Relaxed point defects in Si2SeS3 (C2)

Each is one defect in a periodic cell, named by the atoms that it adds and removes. Nearby atoms may have rearranged, and its site needn't be the most stable one. Unless it was free, the lattice is the bulk crystal's, which may come from another functional.

One S vacancy (S23Se8Si16, charge +2), loosely relaxed in r2SCAN+rVV10:
47
Lattice="9.5442 0 -0.0017 0 9.9273 0 -2.4047 0 12.1422" pbc="T T T"
S 4.796 0.451 0.017
Se 2.072 2.835 0.017
S 0.059 5.451 0.056
Se 7.057 8.208 0.118
Si 6.004 4.153 1.153
Si 8.417 6.72 1.238
Si 3.622 1.729 1.25
Si 1.869 8.509 2.016
S 4.805 2.996 2.531
S 7.165 5.466 2.453
S 2.451 0.53 2.681
S -0.055 7.954 2.72
S 3.389 7.094 3.444
Se 6.006 9.441 3.427
S 8.396 1.98 3.519
Se 1.223 4.444 3.495
Si 4.712 8.251 4.842
Si 7.194 0.855 4.877
Si -0.036 3.159 4.912
Si 2.292 5.829 4.928
S 6.032 6.94 5.878
S 5.837 2.058 5.996
S 1.286 1.996 6.115
S -1.197 4.506 6.071
S 3.537 4.577 6.099
S 8.31 9.441 6.089
S 3.581 9.54 6.08
S 1.089 7.009 6.23
Si 7.168 3.173 7.226
Si 4.83 5.817 7.222
Si -0.08 0.847 7.272
Si 2.415 8.273 7.305
S -1.272 1.991 8.627
Se 5.919 4.454 8.658
S 3.733 7.1 8.709
Se 1.127 9.455 8.731
S 7.175 7.911 9.426
S 4.716 0.529 9.469
S 2.327 2.976 9.606
S -0.025 5.467 9.676
Si 5.248 8.485 10.119
Si 3.527 1.723 10.888
Si -1.268 6.716 10.912
Si 1.134 4.149 10.979
Se 0.055 8.231 12.021
Se 5.065 2.864 12.094
S 2.362 5.449 12.14

One S vacancy (S23Se8Si16, charge -2), loosely relaxed in r2SCAN+rVV10:
47
Lattice="9.5442 0 -0.0017 0 9.9273 0 -2.4047 0 12.1422" pbc="T T T"
Se 7.178 8.529 0.161
Se 2.781 7.81 0.394
Si 3.469 1.89 1.069
Si 6.012 4.224 1.106
Si 8.335 6.956 1.241
Si 1.084 9.126 1.191
S 2.206 0.725 2.379
S 4.712 3.066 2.42
S 7.151 5.508 2.427
S 0.052 7.92 2.715
S 8.303 1.798 3.496
Se 1.161 4.29 3.49
Se 5.909 9.231 3.454
S 3.562 6.725 3.573
Si 7.132 0.632 4.857
Si -0.065 2.95 4.869
Si 2.375 5.588 4.932
Si 4.724 7.923 4.901
S 1.254 1.752 6.034
S 5.809 1.818 6.03
S 8.292 9.239 6.049
S 3.533 4.275 6.13
S 8.314 4.268 6.054
S 6.057 6.732 6.063
S 1.084 6.782 6.13
S 3.569 9.264 6.056
Si 7.13 2.963 7.247
Si -0.078 0.611 7.25
Si 4.729 5.601 7.285
Si 2.426 7.974 7.288
S -1.244 1.796 8.6
S 3.626 6.83 8.645
Se 5.966 4.302 8.687
Se 1.145 9.246 8.667
S 4.466 0.717 9.324
S 2.265 3.255 9.497
S -0.004 5.742 9.662
S 7.482 8.508 9.947
Si 3.47 1.856 10.644
Si 1.159 4.423 10.879
Si -1.122 6.997 11.059
Si 6.672 9.822 11.599
S 2.148 0.661 11.893
S 2.52 5.601 12.044
S 6.991 5.71 12.007
Se 4.983 2.862 12.09
Se -0.376 3.233 12.078

One S vacancy (S23Se8Si16, charge +1, atomic moments summing to 0.5 μB), loosely relaxed in r2SCAN+rVV10:
47
Lattice="9.5442 0 -0.0017 0 9.9273 0 -2.4047 0 12.1422" pbc="T T T"
S 4.756 0.544 0.04
S 0.051 5.578 0.011
Se 7.014 8.294 0.069
Si 5.955 4.257 1.124
Si 8.384 6.832 1.206
Si 3.565 1.836 1.256
Si 1.828 8.602 1.857
S 7.145 5.538 2.4
S 4.785 3.097 2.505
S 2.42 0.644 2.625
S -0.135 8.047 2.635
S 8.399 1.938 3.512
Se 5.991 9.348 3.488
Se 1.284 4.408 3.558
S 3.654 6.807 3.652
Si 7.217 0.785 4.87
Si 0.005 3.084 4.906
Si 4.814 8.059 4.946
Si 2.44 5.705 5.03
S 5.872 1.986 6.011
S 1.33 1.895 6.082
S -1.143 4.417 6.096
S 6.155 6.862 6.099
S -1.177 9.375 6.056
S 3.662 9.412 6.117
S 1.144 6.908 6.238
S 3.536 4.45 6.355
Si 7.206 3.094 7.244
Si -0.033 0.768 7.257
Si 4.886 5.727 7.345
Si 2.442 8.18 7.309
S -1.224 1.897 8.624
Se 6.003 4.347 8.743
Se 1.159 9.391 8.718
S 3.718 7.043 8.774
S 7.046 7.903 9.295
S 4.65 0.583 9.448
S 2.27 3.044 9.59
S -0.061 5.564 9.629
Si 5.165 8.512 10.063
Si -1.324 6.856 10.832
Si 3.469 1.786 10.873
Si 1.078 4.254 10.943
Se -0.223 8.591 11.75
Se 5.004 2.971 12.047
Se -0.364 2.956 12.14
S 2.302 5.553 12.108

One S vacancy (S23Se8Si16, charge -1, atomic moments summing to 0.5 μB), loosely relaxed in r2SCAN+rVV10:
47
Lattice="9.5442 0 -0.0017 0 9.9273 0 -2.4047 0 12.1422" pbc="T T T"
Se 7.441 2.933 0.111
Se 7.045 8.348 0.085
Se 2.711 7.933 0.255
Si 3.455 1.914 1.077
Si 0.979 9.197 1.054
Si 5.972 4.252 1.212
Si 8.319 6.905 1.239
S 2.085 0.759 2.281
S 4.647 3.084 2.478
S 7.123 5.555 2.494
S 0 8.012 2.621
S 8.283 1.814 3.523
Se 1.151 4.315 3.47
S 3.548 6.762 3.548
Se 5.905 9.271 3.465
Si 7.132 0.641 4.894
Si -0.063 2.976 4.867
Si 2.376 5.607 4.91
Si 4.723 7.939 4.891
S 1.275 1.777 6.01
S 5.82 1.827 6.082
S 3.543 4.291 6.103
S 8.322 4.298 6.052
S 1.071 6.794 6.107
S 6.058 6.751 6.053
S 3.564 9.269 6.063
S 8.312 9.252 6.076
Si -0.039 0.638 7.244
Si 7.159 2.993 7.257
Si 4.735 5.611 7.271
Si 2.414 7.966 7.276
S -1.184 1.838 8.602
S 3.609 6.819 8.636
Se 5.979 4.325 8.689
Se 1.21 9.3 8.678
S 2.422 3.178 9.539
S 0.032 5.699 9.62
S 4.806 0.67 9.679
S 7.347 8.347 9.799
Si 3.583 1.882 10.845
Si 1.21 4.376 10.849
Si -1.144 6.933 10.996
Si 6.414 9.595 11.375
S 2.229 0.66 11.988
Se -0.355 3.194 11.993
S 7.031 5.66 12.045
S 2.499 5.571 12.07

One Se vacancy (S24Se7Si16, charge +2), loosely relaxed in r2SCAN+rVV10:
47
Lattice="9.5442 0 -0.0017 0 9.9273 0 -2.4047 0 12.1422" pbc="T T T"
Se 7.339 3.103 -0.001
S 0.151 5.767 0.096
Se 6.806 8.175 0.068
Si 3.461 1.937 1.201
Si 5.865 4.366 1.17
Si 8.262 6.938 1.24
Si 0.403 0.046 1.978
S 4.724 3.109 2.506
S 7.095 5.613 2.469
S 2.356 0.665 2.613
S -0.089 8.043 2.725
S 8.572 1.64 3.33
Se 1.379 4.34 3.437
Se 5.921 9.347 3.481
S 3.664 6.799 3.591
Si 0.214 2.945 4.776
Si 7.258 0.609 4.858
Si 4.81 7.984 4.944
Si 2.526 5.627 4.963
S -1.061 4.295 5.809
S 6.018 1.981 5.934
S 1.45 1.741 5.987
S 1.17 6.797 6.119
S 6.173 6.802 6.098
S -1.115 9.263 6.056
S 3.684 4.319 6.201
S 3.694 9.301 6.17
Si 0.088 0.654 7.222
Si 7.403 3.067 7.158
Si 4.81 5.728 7.313
Si 2.477 7.987 7.306
S -1.059 1.897 8.554
Se 6.17 4.43 8.738
S 3.627 6.82 8.704
Se 1.217 9.282 8.704
S -0.006 5.654 9.518
S 7.016 8.115 9.453
S 2.307 3.117 9.595
S 4.71 0.643 9.667
Si -1.947 6.221 10.213
Si 1.084 4.334 10.896
Si 5.868 9.273 10.939
Si 3.444 1.872 10.954
S -2.153 0.411 12.049
S 2.155 0.59 12.104
Se -0.415 3.155 12.111
S 2.225 5.645 12.124

One Se vacancy (S24Se7Si16, charge -2), loosely relaxed in r2SCAN+rVV10:
47
Lattice="9.5442 0 -0.0017 0 9.9273 0 -2.4047 0 12.1422" pbc="T T T"
S 4.548 0.678 0.042
Se 7.384 2.908 0.143
Se 7.009 8.323 0.142
Se 2.132 3.355 0.19
Si 1.666 8.551 0.557
Si 8.425 6.796 1.091
Si 6.011 4.357 1.253
Si 3.518 1.987 1.443
S 0.386 7.713 2.206
S 7.219 5.622 2.47
S 4.833 3.261 2.622
S 2.437 0.881 2.712
S 8.388 1.796 3.535
Se 1.151 4.353 3.499
S 3.515 6.875 3.534
Se 5.959 9.288 3.477
Si 7.163 0.686 4.881
Si -0.011 2.983 4.895
Si 2.353 5.694 4.885
Si 4.706 8.01 4.891
S 5.824 1.895 6.019
S 6.027 6.776 6.028
S 1.282 1.805 6.115
S -1.192 4.318 6.063
S 3.501 4.36 6.079
S 1.041 6.886 6.076
S 3.578 9.32 6.126
S 8.286 9.304 6.12
Si 7.145 3.031 7.237
Si -0.077 0.687 7.302
Si 4.699 5.655 7.255
Si 2.377 8.013 7.289
S -1.262 1.872 8.636
S 3.539 6.821 8.632
Se 5.92 4.327 8.652
Se 1.15 9.312 8.726
S 6.961 8.014 9.408
S 4.678 0.677 9.672
S 2.309 3.179 9.685
S 0.044 5.826 9.758
Si 6.067 9.336 10.866
Si 3.444 1.861 11.003
Si 1.154 4.471 11.023
Si -1.435 6.991 10.975
S 6.8 5.482 11.763
S -1.921 0.354 11.9
S 2.518 5.682 12.122

One Se vacancy (S24Se7Si16, charge +1, atomic moments summing to 0.5 μB), loosely relaxed in r2SCAN+rVV10:
47
Lattice="9.5442 0 -0.0017 0 9.9273 0 -2.4047 0 12.1422" pbc="T T T"
S 0.253 0.503 0.013
S 4.666 0.676 0.015
S 4.628 5.743 0.042
Se 6.951 8.091 0.016
S 0.651 6.246 0.437
Si 3.497 2.011 1.212
Si 5.909 4.468 1.188
Si 8.429 7.016 1.33
Si 0.419 0.137 2.063
S 4.76 3.196 2.515
S 7.175 5.669 2.485
S 2.414 0.705 2.62
S -0.156 8.213 2.907
S 8.532 1.619 3.316
Se 1.25 4.303 3.392
Se 5.896 9.218 3.391
S 3.554 6.782 3.516
Si 7.227 0.468 4.788
Si 0.138 2.916 4.784
Si 2.438 5.579 4.881
Si 4.754 7.901 4.878
S 5.951 1.8 5.808
S 8.363 4.192 5.807
S 1.379 1.691 5.969
S 3.603 4.23 6.032
S 6.104 6.697 6.009
S -1.153 9.17 6.044
S 1.12 6.714 6.111
S 3.645 9.217 6.115
Si 7.236 2.922 7.092
Si 0.03 0.582 7.207
Si 4.772 5.55 7.21
Si 2.461 7.893 7.277
S -1.148 1.812 8.498
Se 6.003 4.166 8.557
S 3.642 6.704 8.62
Se 1.228 9.235 8.67
S 7.186 8.287 9.543
S 2.332 3.186 9.622
S -0.02 5.705 9.616
S 4.747 0.707 9.717
Si -1.959 6.329 10.454
Si 1.11 4.422 10.923
Si 5.961 9.337 10.949
Si 3.507 1.974 10.975
Se -0.384 3.204 12.117
Se 5.002 3.258 12.128

One Se vacancy (S24Se7Si16, charge -1, atomic moments summing to 0.5 μB), loosely relaxed in r2SCAN+rVV10:
47
Lattice="9.5442 0 -0.0017 0 9.9273 0 -2.4047 0 12.1422" pbc="T T T"
Se 7.374 3.001 0.08
Se 2.119 3.232 0.082
Se 6.914 8.224 0.055
S 4.808 5.663 0.168
Si 1.367 8.82 0.775
Si 3.543 1.836 1.217
Si 8.348 6.827 1.172
Si 5.957 4.289 1.312
S 2.47 0.44 2.313
S 0.178 7.907 2.372
S 7.171 5.577 2.524
S 4.779 3.011 2.568
S 8.364 1.827 3.525
Se 1.191 4.319 3.48
S 3.57 6.8 3.533
Se 5.974 9.282 3.469
Si 7.177 0.679 4.883
Si -0.028 3.007 4.888
Si 2.393 5.646 4.896
Si 4.738 7.983 4.881
S 5.848 1.875 6.049
S 1.295 1.821 6.063
S -1.191 4.336 6.069
S 3.553 4.335 6.101
S 1.07 6.84 6.07
S 6.061 6.792 6.055
S 3.571 9.305 6.062
S 8.327 9.293 6.091
Si -0.042 0.686 7.265
Si 7.171 3.031 7.251
Si 4.736 5.654 7.269
Si 2.399 8.002 7.259
S -1.204 1.87 8.622
S 3.574 6.843 8.625
Se 5.972 4.347 8.679
Se 1.188 9.319 8.685
S 7.062 8.069 9.523
S 4.74 0.724 9.596
S 2.34 3.313 9.647
S 0.092 5.987 9.91
Si 3.489 1.938 10.884
Si 5.974 9.348 10.872
Si 1.16 4.498 11.058
Si -1.378 7.109 11.149
S -2.162 0.503 12.005
S 2.213 0.63 11.958
S 6.979 5.538 11.986

One Si vacancy (S24Se8Si15, charge -4), loosely relaxed in r2SCAN+rVV10:
47
Lattice="9.5442 0 -0.0017 0 9.9273 0 -2.4047 0 12.1422" pbc="T T T"
S 4.81 5.546 0.198
Se 2.47 7.899 0.188
Se 7.34 2.981 0.258
Si 3.455 1.879 1.075
Si 0.985 9.176 1.388
Si 5.914 4.258 1.528
S 2.33 0.658 2.399
S 4.569 2.926 2.565
S 6.963 5.339 2.832
S -0.028 8.276 2.858
Se 6.102 9.166 3.402
S 8.378 1.844 3.496
Se 1.097 4.459 3.46
S 3.552 6.808 3.521
Si 7.254 0.618 4.822
Si -0.043 3.051 4.838
Si 4.794 7.953 4.818
Si 2.392 5.673 4.89
S 5.911 1.816 6.002
S 1.307 1.856 6.001
S 6.102 6.772 6.011
S 3.634 9.3 5.994
S -1.18 4.333 6.078
S 3.563 4.346 6.085
S 1.127 6.848 6.141
S -1.149 9.286 6.101
Si 0.019 0.697 7.245
Si 7.186 3.006 7.227
Si 4.785 5.655 7.241
Si 2.504 8.018 7.257
S -1.148 1.876 8.596
S 3.713 6.899 8.615
Se 6.029 4.356 8.66
Se 1.312 9.38 8.662
S 7.299 8.27 9.503
S 4.876 0.865 9.602
S 0.245 5.809 9.622
S 2.425 3.221 9.676
Si -1.336 6.807 10.884
Si 5.888 9.254 10.901
Si 3.583 1.904 10.979
Si 1.206 4.46 10.99
S 6.896 5.517 11.648
Se 4.415 8.05 11.848
S 2.239 0.591 11.988
S -2.384 0.56 12.12
Se -0.38 3.268 12.079

One Si vacancy (S24Se8Si15, charge -3, atomic moments summing to 0.6 μB), relaxed in r2SCAN+rVV10:
47
Lattice="9.5442 0 -0.0017 0 9.9273 0 -2.4047 0 12.1422" pbc="T T T"
S 9.507 0.571 0.084
Se 7.354 3.059 0.209
S 4.736 5.558 0.199
Se 2.526 7.966 0.161
Si 3.472 1.846 1.125
Si 1.013 9.159 1.436
Si 5.902 4.29 1.508
S 2.352 0.642 2.449
S 4.59 2.935 2.561
S 6.95 5.396 2.785
S 0.022 8.202 2.87
Se 1.093 4.446 3.437
Se 6.086 9.186 3.408
S 8.37 1.844 3.494
S 3.557 6.822 3.504
Si 7.24 0.63 4.827
Si -0.038 3.048 4.833
Si 4.794 7.95 4.819
Si 2.38 5.682 4.857
S 5.901 1.824 6.009
S 1.31 1.857 5.999
S 3.555 4.345 6.04
S 6.096 6.768 6.023
S 3.638 9.296 6
S -1.183 4.338 6.066
S 1.107 6.849 6.108
S -1.155 9.288 6.086
Si 0.014 0.697 7.23
Si 7.195 3.007 7.217
Si 4.762 5.638 7.219
Si 2.479 8.013 7.228
S -1.151 1.876 8.59
Se 5.975 4.312 8.638
S 3.658 6.857 8.588
Se 1.301 9.368 8.645
S 7.359 8.326 9.481
S 0.107 5.718 9.643
S 4.824 0.76 9.651
S 2.435 3.224 9.655
Si -1.303 6.903 10.898
Si 5.992 9.27 10.894
Si 3.589 1.932 10.986
Si 1.193 4.424 10.986
S 6.748 5.847 11.793
Se 4.695 7.801 11.858
S 2.277 0.6 12.004
Se -0.356 3.162 12.045

One interstitial S atom (S25Se8Si16, charge -2), loosely relaxed in r2SCAN+rVV10:
49
Lattice="9.5442 0 -0.0017 0 9.9273 0 -2.4047 0 12.1422" pbc="T T T"
Se 2.18 3.413 0.012
Se 2.445 7.904 0.32
Se 7.118 8.358 0.342
Si 3.626 2.056 1.107
Si 5.94 4.281 1.094
Si 8.355 6.642 1.242
Si 1.212 9.63 1.194
S 2.474 0.886 2.42
S 7.062 5.454 2.431
S 4.782 3.176 2.475
S -0.115 9.186 2.788
S 0.105 7.146 2.857
S 8.181 2.035 3.396
Se 1.182 4.245 3.586
S 3.56 6.839 3.59
Se 5.957 9.357 3.582
Si 2.357 5.623 4.895
Si 4.747 8.048 4.911
Si 7.302 1.007 5.07
Si -0.374 2.857 5.105
S 1.272 1.828 5.99
S 5.665 1.932 6.037
S 8.273 9.302 6.043
S 3.525 4.356 6.131
S 8.321 4.538 6.055
S 6.028 6.832 6.112
S 1.074 6.854 6.106
S 3.551 9.33 6.123
Si 7.287 2.935 6.978
Si -0.101 0.729 7.172
Si 4.747 5.627 7.311
Si 2.386 8.016 7.299
S -1.215 1.904 8.571
Se 5.99 4.285 8.613
S 3.564 6.839 8.659
Se 1.131 9.327 8.674
S 2.35 3.145 9.461
S 4.712 0.537 9.586
S 0.012 5.757 9.591
S 7.126 8.102 9.56
Si 3.506 1.877 10.786
Si 1.234 4.438 10.792
Si -1.29 6.878 10.923
Si 6.028 9.359 10.915
S -2.104 0.799 11.758
S 6.867 5.53 11.825
S 2.561 5.648 11.933
S 2.197 0.679 11.959
Se 4.971 2.922 12.129

One interstitial Se atom (S24Se9Si16, charge -2), relaxed in r2SCAN+rVV10:
49
Lattice="9.5442 0 -0.0017 0 9.9273 0 -2.4047 0 12.1422" pbc="T T T"
S 9.325 0.42 0.094
Se 7.399 3.055 0.117
Se 2.039 3.21 0.063
Se 2.592 8.01 0.102
S 4.768 5.586 0.187
Si 3.519 1.907 1.191
Se 6.572 8.434 1.2
Si 1.108 9.198 1.311
Si 5.957 4.258 1.366
Si 8.239 6.92 1.589
S 2.32 0.639 2.474
S 4.733 2.993 2.602
S 7.291 5.298 2.703
S 0.153 7.958 2.801
S 3.695 6.794 3.352
S 8.441 1.847 3.646
Se 1.261 4.372 3.573
Se 5.884 9.403 3.758
Si 0.098 3.065 4.95
Si 7.256 0.687 4.999
Si 2.746 5.805 5.008
Si 4.547 7.612 5.136
S 3.712 4.143 5.905
S 1.12 6.804 5.996
S 6.295 6.774 5.987
S 3.631 9.298 6.06
S 1.391 1.851 6.159
S 5.977 1.874 6.217
S -1.07 4.34 6.188
S -1.106 9.307 6.192
Si 4.72 5.701 6.916
Si 2.447 7.96 7.172
Si 0.07 0.7 7.355
Si 7.262 3.09 7.39
S 3.569 6.672 8.458
Se 5.975 4.451 8.634
S -1.085 1.888 8.731
Se 1.31 9.282 8.718
S 7.335 8.26 9.436
S 4.918 1.013 9.517
S 2.367 3.301 9.625
S -0.06 5.66 9.734
Si 5.881 9.328 10.63
Si 3.556 2.005 10.879
Si -1.317 6.977 10.932
Si 1.148 4.406 11.024
Se 4.194 7.896 11.02
S 2.234 0.705 11.961
S 6.795 5.88 12.085

One interstitial Se atom (S24Se9Si16, charge -3, atomic moments summing to 0.4 μB), loosely relaxed in r2SCAN+rVV10:
49
Lattice="9.5442 0 -0.0017 0 9.9273 0 -2.4047 0 12.1422" pbc="T T T"
S 9.312 0.415 0.086
Se 7.39 3.081 0.092
Se 2.052 3.203 0.053
Se 2.568 8.033 0.098
S 4.763 5.594 0.192
Si 3.541 1.914 1.192
Se 6.599 8.411 1.191
Si 1.087 9.209 1.34
Si 5.944 4.254 1.379
Si 8.273 6.905 1.655
S 2.316 0.641 2.433
S 4.742 2.982 2.572
S 7.282 5.314 2.689
S 0.155 7.985 2.809
S 3.695 6.797 3.351
S 8.439 1.847 3.644
Se 1.27 4.365 3.576
Se 5.883 9.401 3.76
Si 0.1 3.06 4.942
Si 7.254 0.683 4.991
Si 2.75 5.802 5.001
Si 4.552 7.612 5.129
S 3.719 4.141 5.898
S 1.126 6.796 5.998
S 6.296 6.772 5.988
S 3.632 9.29 6.066
S 1.39 1.845 6.157
S 5.984 1.871 6.217
S -1.063 4.333 6.191
S -1.105 9.306 6.19
Si 4.719 5.702 6.912
Si 2.45 7.95 7.177
Si 0.07 0.696 7.355
Si 7.266 3.086 7.392
S 3.571 6.662 8.46
Se 5.978 4.449 8.629
S -1.081 1.883 8.732
Se 1.305 9.274 8.714
S 7.322 8.251 9.446
S 4.897 1.005 9.499
S 2.361 3.314 9.626
S -0.071 5.664 9.734
Si 5.876 9.344 10.626
Si 3.542 2.018 10.888
Si -1.323 6.97 10.95
Si 1.155 4.411 11.043
Se 4.195 7.9 11.026
S 2.236 0.71 11.944
S 6.801 5.886 12.111

One interstitial Si atom (S24Se8Si17, charge +4), relaxed in r2SCAN+rVV10:
49
Lattice="9.5442 0 -0.0017 0 9.9273 0 -2.4047 0 12.1422" pbc="T T T"
Se 7.415 3.147 0.049
Se 2.715 8.011 0.199
Se 6.907 8.412 0.344
S 9.381 0.697 0.448
Si 3.586 2.031 1.194
Si 5.926 4.382 1.241
Si 8.345 6.779 1.293
Si 1.405 9.348 1.358
Si 7.962 9.745 2.123
S 2.49 0.736 2.593
S 4.742 3.199 2.576
S 7.127 5.636 2.581
S -0.081 8.206 2.72
Se 1.188 4.2 3.338
S 8.012 1.659 3.411
S 3.535 6.583 3.447
Se 5.792 9.342 3.462
Si 0.088 2.886 4.787
Si 4.7 7.675 4.831
Si 2.366 5.465 4.872
Si 6.963 0.578 5.062
S 8.197 4.091 5.702
S 1.296 1.514 5.777
S 3.62 9.113 5.94
S 6.094 6.576 5.953
S 1.036 6.688 6.005
S 3.501 4.162 6.097
S 8.225 9.161 6.068
S 5.702 1.777 6.204
Si -0.028 0.548 7.174
Si 7.182 2.941 7.222
Si 4.726 5.497 7.22
Si 2.405 7.838 7.172
S -1.046 1.867 8.511
Se 6.081 4.327 8.644
S 3.61 6.741 8.561
Se 1.251 9.231 8.579
S 2.393 3.235 9.511
S 4.804 0.763 9.649
S -0.017 5.74 9.636
S 7.209 8.305 9.728
Si 3.523 2.043 10.882
Si 1.213 4.43 10.867
Si 5.948 9.483 10.942
Si -1.176 6.951 10.975
S 2.31 0.739 12.061
Se -0.286 3.206 12.071
S 2.473 5.688 12.074
S 7.087 5.664 12.124

One interstitial Si atom (S24Se8Si17, charge +3, atomic moments summing to 0.6 μB), relaxed in r2SCAN+rVV10:
49
Lattice="9.5442 0 -0.0017 0 9.9273 0 -2.4047 0 12.1422" pbc="T T T"
S 9.51 5.629 0.01
Se 7.411 3.063 0.07
S 9.451 0.654 0.237
Se 2.69 7.966 0.17
Se 6.881 8.278 0.161
Si 3.579 1.986 1.209
Si 8.305 6.788 1.243
Si 5.936 4.331 1.255
Si 1.353 9.315 1.297
Si 7.869 9.895 1.913
S 2.421 0.705 2.561
S 4.742 3.155 2.589
S 7.129 5.613 2.562
S -0.175 8.27 2.615
Se 1.192 4.231 3.404
S 8.15 1.781 3.484
S 3.555 6.659 3.496
Se 5.792 9.367 3.471
Si 0.058 2.913 4.848
Si 2.38 5.519 4.892
Si 4.712 7.773 4.884
Si 7.032 0.64 5
S 1.316 1.605 5.903
S 8.322 4.197 5.913
S 6.096 6.635 5.999
S 1.053 6.744 6.025
S 3.615 9.174 6.026
S 8.254 9.203 6.042
S 5.759 1.847 6.141
S 3.52 4.213 6.11
Si -0.033 0.569 7.204
Si 4.74 5.534 7.246
Si 2.405 7.879 7.218
Si 7.197 2.971 7.256
S -1.121 1.81 8.568
S 3.601 6.752 8.597
Se 1.203 9.22 8.627
Se 6.039 4.316 8.682
S 2.395 3.173 9.52
S 4.779 0.705 9.605
S -0.008 5.671 9.627
S 7.206 8.192 9.648
Si 3.527 1.967 10.881
Si 1.213 4.371 10.87
Si -1.186 6.887 10.949
Si 5.944 9.38 10.857
S 2.3 0.692 12.076
Se -0.279 3.182 12.096
S 2.47 5.614 12.082

S in place of one Si atom (S25Se8Si15, charge +2), relaxed in r2SCAN+rVV10:
48
Lattice="9.5442 0 -0.0017 0 9.9273 0 -2.4047 0 12.1422" pbc="T T T"
S 4.607 0.722 0.039
Se 2.671 8.052 0.007
S 4.94 5.715 0.129
Se 6.927 8.291 0.088
Se 7.477 3.043 0.162
Se 2.155 3.487 0.571
Si 8.383 6.982 1.239
Si 1.268 9.348 1.23
Si 6.082 4.37 1.347
Si 3.694 1.931 1.491
S 2.424 0.628 2.628
S 7.29 5.666 2.578
S 0.063 8.167 2.557
S 4.966 3.125 2.736
Se 1.411 4.31 2.813
S 3.801 6.888 3.237
Se 6.007 9.348 3.406
S 8.345 1.952 3.731
Si 2.608 5.6 4.395
Si 4.787 7.978 4.781
Si 7.122 0.61 4.952
S -0.104 3.016 5.12
S 1.088 6.605 5.562
S 3.632 4.227 5.676
S 3.456 9.194 5.914
S 6.043 6.772 6.025
S 8.353 9.18 5.996
S 5.754 1.689 6.154
S 1.17 1.805 6.215
S 8.226 4.205 6.29
Si 4.646 5.514 7.04
Si 2.275 7.767 6.952
Si -0.154 0.497 7.339
Si 7.01 2.826 7.411
S 3.367 6.592 8.364
Se 1.166 9.044 8.54
Se 5.785 4.282 8.638
S -1.293 1.678 8.72
S 7.099 8.174 9.553
S 4.691 0.721 9.717
S -0.043 5.601 9.736
S 2.199 3.152 9.81
Si -1.272 6.971 10.906
Si 6.001 9.414 10.948
Si 3.537 1.958 11.062
Si 1.234 4.558 11.103
S 7.003 5.698 12.027
S -2.217 0.742 12.09

S in place of one Si atom (S25Se8Si15, charge +1, atomic moments summing to 0.6 μB), loosely relaxed in r2SCAN+rVV10:
48
Lattice="9.5442 0 -0.0017 0 9.9273 0 -2.4047 0 12.1422" pbc="T T T"
Se 7.46 3.001 0.132
Se 2.68 7.995 0.051
Se 6.918 8.264 0.079
Se 2.155 3.363 0.186
Si 8.375 6.952 1.221
Si 1.255 9.322 1.216
Si 3.614 1.983 1.295
Si 6.037 4.362 1.253
S 2.405 0.684 2.531
S 7.225 5.652 2.521
S 4.864 3.155 2.609
S 0.042 8.148 2.553
Se 1.383 4.465 3.032
S 3.722 6.911 3.356
Se 5.991 9.344 3.465
S 8.336 1.881 3.731
Si 2.494 5.663 4.563
Si 4.776 7.982 4.846
Si 7.109 0.612 5.003
S -0.1 2.947 5.113
S 3.583 4.283 5.802
S 1.074 6.742 5.785
S 3.534 9.242 6.036
S 6.057 6.759 6.051
S 8.297 9.182 6.101
S 1.178 1.742 6.228
S 5.755 1.763 6.155
S 8.268 4.199 6.276
Si 4.662 5.546 7.118
Si 2.331 7.851 7.102
Si -0.162 0.513 7.398
Si 7.039 2.861 7.422
S 3.454 6.665 8.484
Se 1.195 9.141 8.647
Se 5.856 4.32 8.674
S -1.292 1.716 8.759
S 2.35 3.136 9.625
S -0.008 5.625 9.644
S 7.128 8.127 9.559
S 4.735 0.671 9.654
Si 1.232 4.421 10.948
Si -1.229 6.914 10.903
Si 5.992 9.362 10.923
Si 3.557 1.928 10.966
S 7.01 5.673 12.023
S -2.241 0.68 12.063
S 2.244 0.702 12.107
S 2.532 5.642 12.099

Se in place of one Si atom (S24Se9Si15, charge +2), loosely relaxed in r2SCAN+rVV10:
48
Lattice="9.5442 0 -0.0017 0 9.9273 0 -2.4047 0 12.1422" pbc="T T T"
S 4.627 0.71 0.025
Se 2.668 8.052 0.013
S 4.918 5.702 0.131
Se 6.932 8.272 0.082
Se 7.474 3.044 0.159
Se 2.158 3.444 0.495
Si 8.384 6.972 1.248
Si 1.265 9.344 1.236
Si 6.076 4.371 1.343
Si 3.688 1.923 1.46
S 2.424 0.631 2.62
S 7.278 5.666 2.585
S 0.065 8.157 2.565
S 4.95 3.122 2.715
Se 1.448 4.246 2.855
S 3.795 6.894 3.239
Se 6 9.354 3.41
S 8.294 1.974 3.647
Si 2.608 5.606 4.404
Si 4.778 7.988 4.788
Si 7.132 0.645 4.929
Se -0.03 3.145 5.088
S 1.085 6.598 5.569
S 3.66 4.235 5.659
S 3.438 9.197 5.918
S -1.168 9.213 5.957
S 6.032 6.799 6.05
S 5.754 1.69 6.153
S 1.269 1.776 6.29
S 8.152 4.31 6.425
Si 4.643 5.518 7.048
Si 2.266 7.766 6.961
Si -0.145 0.513 7.329
Si 7.001 2.82 7.427
S 3.344 6.576 8.368
Se 1.14 9.027 8.539
S -1.308 1.652 8.726
Se 5.745 4.264 8.657
S 7.099 8.152 9.562
S 4.7 0.713 9.703
S -0.04 5.597 9.726
S 2.234 3.16 9.788
Si -1.263 6.955 10.912
Si 5.998 9.402 10.941
Si 3.547 1.952 11.048
Si 1.23 4.536 11.087
S -2.23 0.726 12.093
S 7.022 5.688 12.051
